Relaxed structures from a DFT study of a vacancy of Mo beside a vacancy of S in free-standing monolayer 2H-MoS2

They can include metastable forms and reference structures, such as a clean host or a free molecule. Learned potentials proposed many of the starting structures, and made any amorphous part.

A slab (Mo35S71, charge -2), relaxed in HSE06:
106
Lattice="18.902 0 0 -9.451 16.3696 0 0 0 19" pbc="T T F"
S 3.166 1.816 7.933
S 15.736 1.816 7.933
S -3.146 7.258 7.947
S 3.146 7.258 7.947
S -6.238 12.725 7.948
S -3.117 12.712 7.947
S 0 12.707 7.95
S 3.117 12.712 7.947
S 6.238 12.725 7.948
S -1.554 15.449 7.947
S 1.554 15.449 7.947
S -4.66 15.455 7.948
S 4.66 15.455 7.949
S 6.315 1.827 7.955
S 9.451 1.826 7.955
S 12.587 1.828 7.955
S -1.581 4.465 7.967
S 1.581 4.464 7.967
S 4.738 4.562 7.957
S 7.882 4.566 7.952
S 11.02 4.566 7.952
S 14.164 4.562 7.958
S 0 7.22 7.96
S 6.308 7.299 7.954
S 9.451 7.31 7.954
S 12.594 7.299 7.954
S -4.709 9.995 7.952
S -1.566 9.973 7.951
S 1.566 9.973 7.951
S 4.709 9.995 7.952
S 7.884 10.058 7.956
S 11.018 10.058 7.956
S 9.451 12.875 7.991
S -7.759 15.451 7.968
S 7.758 15.451 7.968
Mo 3.249 0.029 9.5
Mo 15.653 0.029 9.499
S 0 1.074 9.497
Mo 1.624 2.644 9.501
Mo 17.278 2.644 9.5
Mo 4.741 2.741 9.499
Mo 7.883 2.743 9.499
Mo 11.02 2.743 9.5
Mo 14.161 2.741 9.5
Mo 0 5.39 9.5
Mo 3.155 5.451 9.499
Mo 6.313 5.478 9.499
Mo 9.451 5.483 9.499
Mo 12.589 5.478 9.499
Mo 15.747 5.451 9.5
Mo -4.715 8.181 9.499
Mo -1.572 8.154 9.499
Mo 1.572 8.154 9.499
Mo 4.715 8.181 9.499
Mo 7.88 8.226 9.499
Mo 11.022 8.226 9.499
Mo -6.277 10.915 9.499
Mo -3.129 10.895 9.499
Mo 0 10.886 9.499
Mo 3.129 10.895 9.499
Mo 6.277 10.915 9.499
Mo 9.451 10.992 9.499
Mo -4.67 13.627 9.5
Mo -1.557 13.626 9.5
Mo 1.557 13.626 9.5
Mo 4.671 13.627 9.499
Mo -7.753 13.717 9.499
Mo 7.753 13.717 9.499
Mo -3.105 16.364 9.5
Mo 0 16.365 9.5
Mo 3.105 16.364 9.5
S 6.315 1.828 11.044
S 9.451 1.826 11.044
S 12.587 1.828 11.045
S -1.581 4.466 11.033
S 1.581 4.466 11.032
S 4.739 4.562 11.041
S 7.882 4.566 11.046
S 11.02 4.567 11.046
S 14.164 4.562 11.042
S 0 7.221 11.039
S 6.308 7.3 11.043
S 9.451 7.31 11.043
S 12.593 7.3 11.044
S -4.709 9.995 11.046
S -1.566 9.973 11.048
S 1.566 9.973 11.048
S 4.709 9.995 11.046
S 7.884 10.057 11.042
S 11.017 10.058 11.042
S 0 12.707 11.049
S 9.451 12.875 11.007
S -7.759 15.451 11.03
S 7.76 15.451 11.03
S 3.167 1.816 11.066
S 15.736 1.816 11.067
S -3.146 7.259 11.052
S 3.146 7.258 11.051
S -6.238 12.725 11.05
S -3.117 12.711 11.052
S 3.117 12.711 11.052
S 6.238 12.725 11.05
S -1.554 15.448 11.052
S 1.554 15.448 11.053
S -4.66 15.455 11.051
S 4.66 15.454 11.051

A slab (Mo35S71, charge +2), relaxed in HSE06:
106
Lattice="18.902 0 0 -9.451 16.3696 0 0 0 19" pbc="T T F"
S 3.113 1.861 7.829
S -7.748 15.395 7.838
S 6.325 1.826 7.901
S 9.472 1.826 7.95
S 1.571 4.58 7.886
S 4.746 4.575 7.904
S 7.894 4.556 7.931
S 3.159 7.303 7.926
S 6.311 7.293 7.936
S 9.452 7.279 7.949
S -4.716 9.984 7.936
S -1.567 9.989 7.946
S 11.012 10 7.938
S -6.269 12.695 7.897
S -3.12 12.713 7.918
S -4.637 15.438 7.875
S -1.549 15.462 7.932
S 12.633 1.832 7.994
S -1.605 4.512 7.987
S 11.036 4.548 7.963
S 14.173 4.531 8.005
S -3.159 7.264 7.963
S -0.008 7.257 7.958
S 12.598 7.267 7.957
S 1.578 10.003 7.951
S 4.725 10.011 7.96
S 7.87 10.015 7.958
S 0.014 12.728 7.95
S 3.152 12.737 7.973
S 6.26 12.719 7.992
S 9.426 12.761 7.966
S 1.594 15.467 7.968
S 4.784 15.475 8.035
S 15.825 1.803 8.086
S 7.922 15.429 8.115
Mo -6.294 16.333 9.316
Mo 4.718 2.728 9.418
Mo 1.595 2.809 9.4
Mo -4.705 13.63 9.448
Mo 6.309 0.015 9.461
Mo 9.451 0.005 9.498
Mo 12.593 0.015 9.537
S 0 1.221 9.506
Mo 7.873 2.734 9.477
Mo 11.029 2.734 9.519
Mo 0 5.415 9.499
Mo 3.163 5.472 9.455
Mo 6.31 5.464 9.471
Mo 9.451 5.46 9.498
Mo 12.592 5.465 9.525
Mo 15.739 5.472 9.542
Mo -1.58 8.178 9.504
Mo 1.58 8.178 9.492
Mo 4.729 8.183 9.493
Mo 7.878 8.19 9.499
Mo 11.024 8.19 9.498
Mo 14.173 8.183 9.503
Mo -3.144 10.908 9.485
Mo 0 10.905 9.498
Mo 3.144 10.907 9.512
Mo 6.296 10.899 9.525
Mo 9.451 10.922 9.5
Mo 12.606 10.899 9.473
Mo -7.813 13.63 9.465
Mo -1.572 13.641 9.483
Mo 1.572 13.641 9.514
Mo 7.812 13.63 9.538
Mo 14.184 2.729 9.579
Mo -1.595 2.809 9.6
Mo 4.704 13.629 9.551
Mo 6.293 16.332 9.685
S 3.079 1.805 10.915
S -7.921 15.428 10.889
S 6.27 1.832 11.004
S 9.431 1.826 11.046
S 1.606 4.512 11.012
S 4.73 4.532 10.992
S 7.866 4.548 11.033
S 0.008 7.258 11.039
S 3.158 7.264 11.034
S 6.304 7.267 11.039
S 9.45 7.278 11.048
S -4.725 10.011 11.037
S -1.578 10.003 11.046
S 11.031 10.014 11.04
S -6.259 12.718 11.008
S -3.152 12.737 11.025
S -0.014 12.728 11.047
S 9.475 12.76 11.036
S -4.783 15.475 10.965
S -1.594 15.467 11.029
S 12.577 1.826 11.097
S -1.572 4.581 11.112
S 11.008 4.556 11.065
S 14.155 4.576 11.093
S -3.159 7.303 11.071
S 12.591 7.293 11.06
S 1.567 9.989 11.051
S 4.715 9.983 11.061
S 7.889 9.999 11.06
S 3.119 12.712 11.08
S 6.267 12.693 11.103
S 4.636 15.437 11.124
S 1.549 15.461 11.065
S 15.789 1.861 11.171
S 7.744 15.393 11.167

A slab (Mo35S71, charge +2, net moment 2 μB), relaxed in HSE06:
106
Lattice="18.902 0 0 -9.451 16.3696 0 0 0 19" pbc="T T F"
S 3.171 1.834 7.934
S 1.6 4.542 7.936
S -6.247 12.691 7.92
S 6.24 12.69 7.941
S 9.449 12.742 7.946
S -7.752 15.403 7.931
S -4.659 15.447 7.915
S 4.683 15.448 7.944
S 6.32 1.84 7.957
S 9.454 1.832 7.969
S 12.59 1.839 7.971
S 15.736 1.823 7.972
S -1.606 4.538 7.952
S 4.745 4.566 7.971
S 7.884 4.561 7.977
S 11.021 4.559 7.981
S 14.159 4.56 7.986
S -3.159 7.271 7.975
S -0.001 7.253 7.974
S 3.158 7.276 7.97
S 6.307 7.281 7.977
S 9.45 7.279 7.98
S 12.594 7.276 7.978
S -4.718 9.984 7.963
S -1.571 9.987 7.964
S 1.572 9.99 7.966
S 4.718 9.989 7.972
S 7.874 9.999 7.97
S 11.02 9.996 7.964
S -3.127 12.716 7.951
S 0.002 12.721 7.96
S 3.13 12.717 7.961
S 7.79 15.393 7.979
S -1.555 15.46 7.953
S 1.563 15.461 7.96
S -0.021 1.361 8.77
Mo 3.237 -0.001 9.455
Mo 6.323 0.006 9.496
Mo 9.451 0.005 9.512
Mo 12.579 0.007 9.51
Mo 4.738 2.741 9.507
Mo 7.881 2.737 9.52
Mo 11.021 2.737 9.526
Mo 14.162 2.74 9.529
Mo -1.605 2.798 9.49
Mo 1.605 2.787 9.463
Mo 0.001 5.412 9.511
Mo 3.158 5.462 9.523
Mo 6.309 5.467 9.527
Mo 9.45 5.465 9.532
Mo 12.592 5.467 9.535
Mo 15.741 5.463 9.537
Mo -1.579 8.173 9.519
Mo 1.578 8.172 9.517
Mo 4.727 8.18 9.526
Mo 7.877 8.192 9.528
Mo 11.024 8.192 9.526
Mo 14.173 8.181 9.525
Mo -6.296 10.904 9.503
Mo -3.144 10.903 9.51
Mo -0.001 10.902 9.514
Mo 3.142 10.903 9.518
Mo 6.293 10.901 9.519
Mo 9.449 10.925 9.508
Mo -7.797 13.605 9.466
Mo -4.705 13.636 9.489
Mo -1.568 13.64 9.505
Mo 1.566 13.638 9.512
Mo 4.7 13.631 9.508
Mo 7.793 13.612 9.476
Mo 6.219 16.359 9.514
S -7.923 15.515 10.804
S 7.847 15.49 10.91
S 3.11 1.827 11.026
S -6.27 12.727 11.046
S 9.455 12.789 11.019
S -4.699 15.459 11.041
S 6.304 1.821 11.058
S 9.447 1.82 11.07
S 12.589 1.821 11.073
S 15.786 1.837 11.059
S -1.566 4.538 11.085
S 1.574 4.521 11.067
S 4.734 4.55 11.066
S 7.878 4.551 11.078
S 11.018 4.552 11.083
S 14.163 4.557 11.082
S 0.001 7.247 11.056
S -3.154 7.282 11.079
S 3.151 7.273 11.074
S 6.305 7.282 11.08
S 9.451 7.285 11.08
S 12.595 7.287 11.081
S -4.723 10.006 11.064
S -1.574 9.995 11.065
S 1.569 9.992 11.067
S 4.718 9.999 11.072
S 7.882 10.016 11.07
S 11.023 10.02 11.063
S -3.142 12.729 11.052
S -0.004 12.726 11.06
S 3.132 12.724 11.065
S 6.269 12.723 11.067
S -1.571 15.46 11.057
S 1.563 15.459 11.063
S 4.673 15.45 11.067

A slab (Mo35S71, charge +1, net moment 1 μB), relaxed in HSE06:
106
Lattice="18.902 0 0 -9.451 16.3696 0 0 0 19" pbc="T T F"
S -1.568 4.542 7.922
S 1.569 4.544 7.922
S -3.151 7.279 7.949
S 3.152 7.279 7.949
S -6.254 12.704 7.941
S -3.134 12.727 7.949
S 3.134 12.727 7.949
S 6.254 12.704 7.94
S -4.71 15.456 7.948
S 4.709 15.456 7.948
S 3.072 1.823 7.974
S 6.28 1.832 7.956
S 9.451 1.828 7.953
S 12.621 1.832 7.956
S 15.83 1.823 7.974
S 4.724 4.554 7.952
S 7.875 4.55 7.952
S 11.027 4.55 7.952
S 14.178 4.554 7.952
S 0 7.268 7.955
S 6.303 7.278 7.951
S 9.451 7.277 7.952
S 12.599 7.278 7.951
S -4.717 9.995 7.951
S -1.571 10 7.95
S 1.571 10 7.95
S 4.717 9.995 7.951
S 7.88 10.008 7.952
S 11.022 10.008 7.951
S 0 12.733 7.951
S 9.451 12.773 7.973
S -7.833 15.406 7.984
S 7.834 15.409 7.988
S -1.573 15.467 7.951
S 1.572 15.467 7.951
Mo 6.302 0.006 9.5
Mo 9.451 0.008 9.5
Mo 12.599 0.006 9.5
S 0.005 1.139 9.502
Mo 4.697 2.746 9.5
Mo 7.868 2.734 9.5
Mo 11.033 2.734 9.5
Mo 14.205 2.746 9.5
Mo -1.499 2.829 9.5
Mo 1.501 2.832 9.5
Mo 0 5.433 9.5
Mo -3.15 5.464 9.5
Mo 3.151 5.465 9.5
Mo 6.3 5.461 9.5
Mo 9.451 5.459 9.5
Mo 12.602 5.461 9.5
Mo -4.724 8.181 9.5
Mo -1.576 8.182 9.5
Mo 1.576 8.182 9.5
Mo 4.724 8.182 9.5
Mo 7.877 8.189 9.5
Mo 11.025 8.189 9.5
Mo -6.291 10.898 9.5
Mo -3.142 10.909 9.5
Mo 0 10.911 9.5
Mo 3.142 10.909 9.5
Mo 6.292 10.899 9.5
Mo 9.451 10.925 9.5
Mo -7.79 13.629 9.5
Mo -4.704 13.631 9.5
Mo -1.57 13.645 9.5
Mo 1.57 13.645 9.5
Mo 4.704 13.631 9.5
Mo 7.789 13.626 9.5
Mo -6.281 16.357 9.5
Mo 6.278 16.357 9.5
S 3.072 1.823 11.026
S 6.28 1.832 11.044
S 9.451 1.828 11.046
S 12.621 1.832 11.044
S 15.83 1.823 11.025
S 4.724 4.555 11.048
S 7.875 4.55 11.048
S 11.027 4.55 11.048
S 14.178 4.554 11.048
S 0 7.268 11.044
S 6.303 7.278 11.049
S 9.451 7.277 11.048
S 12.599 7.278 11.049
S -4.717 9.995 11.049
S -1.571 10 11.049
S 1.571 10 11.049
S 4.717 9.995 11.049
S 7.88 10.008 11.048
S 11.022 10.008 11.048
S 0 12.733 11.049
S 9.451 12.773 11.027
S -7.832 15.406 11.017
S 7.833 15.408 11.013
S -1.573 15.467 11.049
S 1.572 15.467 11.049
S -1.569 4.542 11.077
S 1.569 4.544 11.078
S -3.151 7.279 11.051
S 3.152 7.28 11.051
S -6.254 12.703 11.059
S -3.134 12.727 11.051
S 3.134 12.727 11.051
S 6.254 12.704 11.059
S -4.71 15.456 11.052
S 4.709 15.456 11.052

A slab (Mo35S71, charge +1, net moment 1 μB), relaxed in HSE06:
106
Lattice="18.902 0 0 -9.451 16.3696 0 0 0 19" pbc="T T F"
S 3.163 1.826 7.927
S -1.599 4.563 7.933
S 1.604 4.563 7.931
S -6.254 12.696 7.925
S 9.452 12.738 7.933
S -7.788 15.404 7.912
S -4.676 15.447 7.924
S 7.799 15.369 7.918
S 6.311 1.836 7.966
S 9.455 1.828 7.978
S 12.602 1.83 7.968
S 15.758 1.798 7.953
S 4.74 4.563 7.98
S 7.882 4.556 7.987
S 11.026 4.553 7.986
S 14.171 4.551 7.982
S -3.156 7.276 7.978
S 0.001 7.275 7.975
S 3.158 7.28 7.982
S 6.305 7.278 7.991
S 9.45 7.274 7.988
S 12.598 7.272 7.983
S -4.718 9.988 7.97
S -1.573 9.996 7.973
S 1.572 9.997 7.979
S 4.716 9.989 7.985
S 7.87 9.996 7.975
S 11.022 9.994 7.968
S -3.132 12.72 7.96
S -0.001 12.725 7.972
S 3.129 12.716 7.97
S 6.242 12.682 7.956
S 4.694 15.442 7.955
S -1.562 15.461 7.964
S 1.564 15.458 7.968
S -0.003 1.518 8.417
Mo -1.57 2.799 9.445
Mo 1.578 2.792 9.437
Mo -6.26 16.365 9.445
Mo 6.309 0.004 9.503
Mo 9.45 0.003 9.52
Mo 12.59 0.003 9.509
Mo 4.724 2.736 9.51
Mo 7.878 2.732 9.528
Mo 11.032 2.73 9.528
Mo 14.187 2.727 9.516
Mo 0.002 5.433 9.505
Mo -3.15 5.46 9.53
Mo 3.155 5.462 9.53
Mo 6.307 5.461 9.538
Mo 9.454 5.459 9.538
Mo 12.602 5.458 9.534
Mo -1.578 8.18 9.523
Mo 1.577 8.179 9.527
Mo 4.725 8.18 9.539
Mo 7.879 8.19 9.537
Mo 11.026 8.188 9.53
Mo 14.176 8.181 9.529
Mo -6.297 10.906 9.507
Mo -3.148 10.908 9.518
Mo -0.004 10.908 9.525
Mo 3.141 10.907 9.53
Mo 6.295 10.899 9.529
Mo 9.447 10.927 9.505
Mo -7.818 13.621 9.458
Mo -4.714 13.639 9.493
Mo -1.573 13.642 9.515
Mo 1.568 13.638 9.521
Mo 4.7 13.627 9.513
Mo 7.814 13.651 9.453
Mo 6.286 16.337 9.499
S -7.96 15.52 10.836
S 3.077 1.821 11.015
S 15.832 1.825 11.031
S -6.287 12.737 11.043
S 9.453 12.795 11.005
S -4.732 15.464 11.037
S 7.852 15.483 10.986
S 6.291 1.818 11.062
S 9.454 1.819 11.074
S 12.616 1.816 11.067
S -1.548 4.528 11.068
S 1.555 4.522 11.06
S 4.725 4.542 11.073
S 7.88 4.545 11.085
S 11.03 4.545 11.084
S 14.182 4.539 11.074
S -3.149 7.275 11.079
S -0.001 7.254 11.061
S 3.146 7.272 11.084
S 6.306 7.278 11.088
S 9.456 7.28 11.085
S 12.601 7.279 11.082
S -4.727 10.007 11.068
S -1.579 9.999 11.072
S 1.567 9.997 11.077
S 4.719 10.002 11.083
S 7.888 10.019 11.076
S 11.02 10.021 11.062
S -3.152 12.735 11.059
S -0.006 12.731 11.07
S 3.137 12.729 11.075
S 6.29 12.739 11.055
S -1.579 15.463 11.063
S 1.572 15.462 11.067
S 4.705 15.456 11.051

A slab (Mo35S71, charge +2, net moment 2 μB), relaxed in rev-vdW-DF2:
106
Lattice="19.0201 0 0 -9.5101 16.4719 0 0 0 19" pbc="T T F"
S 3.164 1.841 7.929
S 15.856 1.84 7.928
S -1.615 4.582 7.931
S 1.615 4.582 7.931
S -6.302 12.774 7.925
S -3.159 12.804 7.944
S 3.159 12.804 7.943
S 6.302 12.774 7.923
S 9.511 12.797 7.905
S -7.876 15.493 7.892
S 7.871 15.49 7.888
S -4.74 15.553 7.928
S -1.58 15.562 7.95
S 1.58 15.562 7.949
S 4.739 15.554 7.927
S 6.339 1.849 7.955
S 9.51 1.842 7.962
S 12.682 1.849 7.955
S 4.765 4.585 7.971
S 7.927 4.582 7.972
S 11.093 4.583 7.972
S 14.255 4.585 7.971
S -3.18 7.321 7.964
S 0 7.312 7.961
S 3.18 7.321 7.963
S 6.345 7.318 7.969
S 9.51 7.315 7.969
S 12.676 7.318 7.97
S -4.751 10.054 7.958
S -1.585 10.059 7.958
S 1.585 10.059 7.957
S 4.751 10.054 7.956
S 7.924 10.051 7.951
S 11.097 10.051 7.952
S 0 12.808 7.951
S 0 1.542 8.422
Mo 6.34 0.012 9.51
Mo 9.51 0.004 9.523
Mo 12.68 0.012 9.511
Mo 4.744 2.744 9.53
Mo 7.924 2.749 9.534
Mo 11.096 2.749 9.535
Mo 14.276 2.744 9.53
Mo -1.598 2.805 9.474
Mo 1.598 2.806 9.475
Mo 0 5.457 9.512
Mo 3.177 5.497 9.54
Mo 6.343 5.495 9.544
Mo 9.51 5.491 9.544
Mo 12.677 5.495 9.545
Mo 15.843 5.497 9.541
Mo -1.587 8.23 9.529
Mo 1.587 8.23 9.528
Mo 4.758 8.234 9.536
Mo 7.928 8.237 9.536
Mo 11.092 8.237 9.537
Mo 14.262 8.234 9.538
Mo -3.17 10.981 9.525
Mo 0 10.978 9.523
Mo 3.17 10.981 9.523
Mo 6.342 10.97 9.518
Mo 9.51 10.989 9.507
Mo 12.678 10.971 9.52
Mo -7.896 13.725 9.456
Mo -4.748 13.724 9.504
Mo -1.585 13.728 9.518
Mo 1.585 13.728 9.517
Mo 4.749 13.724 9.502
Mo 7.895 13.724 9.455
Mo -6.349 16.46 9.482
Mo 6.349 16.46 9.48
S -7.996 15.611 10.934
S 7.998 15.612 10.931
S 9.509 12.854 11.035
S 3.095 1.835 11.063
S 6.332 1.827 11.095
S 9.51 1.828 11.101
S 12.689 1.827 11.095
S 15.926 1.834 11.063
S -1.564 4.554 11.093
S 1.565 4.556 11.093
S 4.757 4.574 11.103
S 7.926 4.573 11.111
S 11.093 4.573 11.112
S 14.264 4.574 11.104
S -3.169 7.326 11.108
S 0 7.301 11.087
S 3.17 7.327 11.107
S 6.344 7.327 11.11
S 9.51 7.324 11.11
S 12.676 7.327 11.112
S -4.756 10.073 11.098
S -1.584 10.065 11.094
S 1.585 10.065 11.094
S 4.756 10.073 11.097
S 7.933 10.078 11.092
S 11.087 10.078 11.093
S -6.343 12.824 11.067
S -3.172 12.817 11.088
S 0 12.814 11.088
S 3.172 12.816 11.086
S 6.342 12.823 11.065
S -4.765 15.561 11.065
S -1.589 15.559 11.086
S 1.59 15.559 11.086
S 4.766 15.56 11.064

A slab (Mo80S161, charge +2, net moment 2 μB), relaxed in r2SCAN+rVV10:
241
Lattice="28.5506 0 0 -14.2753 24.7256 0 0 0 19" pbc="T T F"
S 3.163 1.842 7.937
S 25.388 1.842 7.936
S -1.617 4.593 7.94
S 1.617 4.593 7.941
S -11.055 21.018 7.929
S 11.055 21.018 7.929
S 14.275 21.047 7.908
S -12.618 23.729 7.876
S 12.617 23.729 7.875
S -9.494 23.805 7.936
S 9.494 23.805 7.935
S 9.521 1.843 7.991
S 12.69 1.84 7.999
S 15.86 1.84 7.999
S 19.03 1.843 7.991
S 6.346 1.853 7.97
S 22.204 1.853 7.969
S 4.773 4.594 7.987
S 7.939 4.591 7.998
S 11.107 4.587 8.005
S 14.275 4.585 8.008
S 17.443 4.587 8.005
S 20.612 4.591 7.997
S 23.777 4.594 7.987
S -3.187 7.338 7.988
S 0 7.325 7.984
S 3.186 7.338 7.988
S 6.355 7.334 8.001
S 9.523 7.331 8.009
S 12.691 7.33 8.012
S 15.86 7.33 8.012
S 19.028 7.331 8.009
S 22.196 7.334 8.001
S -4.766 10.076 8.002
S -1.589 10.074 7.994
S 1.589 10.074 7.994
S 4.765 10.076 8.002
S 7.936 10.074 8.008
S 11.106 10.072 8.011
S 14.275 10.071 8.011
S 17.445 10.072 8.011
S 20.614 10.074 8.008
S -6.347 12.817 8.002
S -3.174 12.818 7.999
S 0 12.818 7.997
S 3.174 12.818 7.999
S 6.347 12.817 8.002
S 9.518 12.814 8.003
S 12.689 12.812 8.002
S 15.861 12.812 8.003
S 19.032 12.814 8.004
S -7.928 15.558 7.993
S -4.758 15.563 7.996
S -1.586 15.565 7.997
S 1.586 15.565 7.997
S 4.758 15.563 7.996
S 7.928 15.558 7.992
S 11.102 15.554 7.988
S 14.275 15.551 7.984
S 17.449 15.554 7.988
S -9.505 18.295 7.972
S -6.339 18.308 7.984
S -3.17 18.313 7.992
S 0 18.314 7.994
S 3.17 18.313 7.991
S 6.339 18.308 7.983
S 9.505 18.295 7.971
S 12.686 18.293 7.957
S 15.865 18.293 7.957
S -7.911 21.054 7.96
S -4.751 21.062 7.982
S -1.584 21.064 7.991
S 1.584 21.064 7.991
S 4.751 21.062 7.981
S 7.911 21.054 7.96
S -6.333 23.816 7.972
S -3.167 23.816 7.989
S 0 23.815 7.994
S 3.167 23.816 7.988
S 6.333 23.816 7.971
S 0 1.508 8.503
Mo -12.65 21.972 9.441
Mo 12.651 21.971 9.441
Mo 6.344 0.012 9.511
Mo 9.515 0.004 9.539
Mo 19.035 0.004 9.539
Mo 22.207 0.012 9.511
Mo 4.745 2.748 9.526
Mo 23.806 2.748 9.526
Mo -1.598 2.819 9.464
Mo 1.598 2.819 9.464
Mo 7.927 2.751 9.543
Mo 20.624 2.751 9.543
Mo -3.18 5.504 9.544
Mo 0 5.461 9.514
Mo 3.18 5.504 9.544
Mo -1.59 8.237 9.542
Mo 1.59 8.237 9.542
Mo 0 10.983 9.55
Mo -6.346 16.482 9.547
Mo 6.346 16.482 9.547
Mo 9.517 16.479 9.541
Mo 12.691 16.481 9.534
Mo 15.859 16.481 9.534
Mo 19.033 16.478 9.542
Mo -7.93 19.231 9.529
Mo -4.76 19.232 9.542
Mo -1.586 19.233 9.548
Mo 1.586 19.233 9.548
Mo 4.76 19.232 9.541
Mo 7.93 19.231 9.528
Mo 11.103 19.216 9.511
Mo 14.275 19.236 9.495
Mo 17.448 19.216 9.512
Mo -9.508 21.975 9.499
Mo -6.344 21.981 9.527
Mo -3.173 21.983 9.543
Mo 0 21.981 9.548
Mo 3.174 21.983 9.542
Mo 6.344 21.982 9.527
Mo 9.509 21.975 9.498
Mo -11.109 24.708 9.471
Mo 11.109 24.709 9.47
Mo 12.689 0.005 9.55
Mo 15.861 0.005 9.55
Mo 11.101 2.752 9.555
Mo 14.275 2.751 9.559
Mo 17.449 2.752 9.555
Mo 6.349 5.5 9.553
Mo 9.52 5.497 9.562
Mo 12.69 5.497 9.566
Mo 15.86 5.497 9.566
Mo 19.031 5.497 9.562
Mo 22.202 5.501 9.553
Mo 4.763 8.243 9.556
Mo 7.935 8.244 9.564
Mo 11.105 8.244 9.569
Mo 14.275 8.242 9.57
Mo 17.446 8.244 9.569
Mo 20.616 8.244 9.564
Mo 23.788 8.243 9.556
Mo -6.348 10.99 9.561
Mo -3.174 10.986 9.555
Mo 3.174 10.986 9.555
Mo 6.348 10.99 9.561
Mo 9.52 10.989 9.565
Mo 12.691 10.989 9.566
Mo 15.86 10.989 9.566
Mo 19.031 10.989 9.565
Mo -4.76 13.734 9.556
Mo -1.586 13.734 9.554
Mo 1.586 13.734 9.554
Mo 4.76 13.734 9.555
Mo 7.933 13.735 9.556
Mo 11.105 13.734 9.555
Mo 14.275 13.733 9.554
Mo 17.446 13.734 9.556
Mo 20.618 13.735 9.557
Mo -3.174 16.483 9.551
Mo 0 16.482 9.552
Mo 3.174 16.483 9.55
S -12.753 23.855 10.907
S 12.754 23.855 10.906
S 3.085 1.834 11.041
S 25.465 1.834 11.041
S -11.106 21.071 11.044
S 11.106 21.071 11.044
S 14.275 21.107 11.004
S -9.532 23.814 11.046
S 9.532 23.814 11.046
S 6.327 1.828 11.083
S 9.509 1.831 11.102
S 12.687 1.832 11.111
S 15.864 1.832 11.111
S 19.041 1.831 11.101
S 22.224 1.828 11.083
S -1.566 4.557 11.081
S 1.566 4.557 11.081
S 4.757 4.572 11.093
S 7.929 4.575 11.109
S 11.102 4.577 11.118
S 14.275 4.578 11.12
S 17.448 4.577 11.118
S 20.621 4.575 11.109
S 23.794 4.572 11.093
S -3.172 7.327 11.105
S 0 7.3 11.081
S 3.172 7.327 11.105
S 6.346 7.327 11.115
S 9.518 7.326 11.122
S 12.69 7.326 11.125
S 15.861 7.326 11.125
S 19.033 7.326 11.122
S 22.205 7.327 11.115
S -4.759 10.074 11.114
S -1.585 10.064 11.104
S 1.585 10.064 11.104
S 4.759 10.074 11.114
S 7.932 10.075 11.121
S 11.104 10.076 11.124
S 14.275 10.075 11.125
S 17.446 10.076 11.124
S 20.618 10.075 11.121
S -6.346 12.823 11.115
S -3.172 12.819 11.111
S 0 12.815 11.108
S 3.172 12.819 11.111
S 6.346 12.823 11.115
S 9.519 12.825 11.116
S 12.69 12.825 11.116
S 15.86 12.825 11.116
S 19.031 12.825 11.116
S -7.934 15.572 11.106
S -4.761 15.57 11.107
S -1.587 15.568 11.107
S 1.587 15.568 11.107
S 4.761 15.57 11.107
S 7.934 15.572 11.105
S 11.108 15.575 11.1
S 14.275 15.575 11.098
S 17.443 15.575 11.101
S -9.522 18.32 11.085
S -6.35 18.321 11.095
S -3.176 18.319 11.102
S 0 18.318 11.104
S 3.176 18.319 11.102
S 6.35 18.321 11.095
S 9.522 18.32 11.084
S 12.699 18.328 11.072
S 15.851 18.328 11.072
S -7.938 21.069 11.076
S -4.765 21.068 11.093
S -1.589 21.066 11.101
S 1.589 21.066 11.101
S 4.765 21.068 11.092
S 7.938 21.069 11.076
S -6.358 23.815 11.081
S -3.178 23.813 11.1
S 0 23.812 11.105
S 3.178 23.813 11.1
S 6.358 23.815 11.081
